Relaxed surfaces of Hf11N12 (R-3m)

Miller indices refer to the conventional cell with roughly a = 3.2 Å, c = 89.4 Å. A slab's termination, or an adsorbate's site, needn't be the most stable one. Unless it was free, the lattice is the bulk crystal's, which may come from another functional.

A (0001) slab (Hf11N12), relaxed in r2SCAN:
23
Lattice="3.2325 0 0 -1.6163 2.7994 0 0 0 43.1474" pbc="T T F"
N 0 0 7.418
Hf 1.616 0.933 8.158
N 0 1.866 9.83
Hf 0 0 11.016
N 1.616 0.933 12.252
Hf 0 1.866 13.651
N 1.616 0.933 15.062
Hf 0 0 16.294
N 0 1.866 17.531
Hf 1.616 0.933 18.934
N 0 1.866 20.336
Hf 0 0 21.574
N 1.616 0.933 22.811
Hf 0 1.866 24.214
N 1.616 0.933 25.616
Hf 0 0 26.854
N 0 1.866 28.086
Hf 1.616 0.933 29.497
N 0 1.866 30.895
Hf 0 0 32.131
N 1.616 0.933 33.318
Hf 0 1.866 34.989
N 0 0 35.729
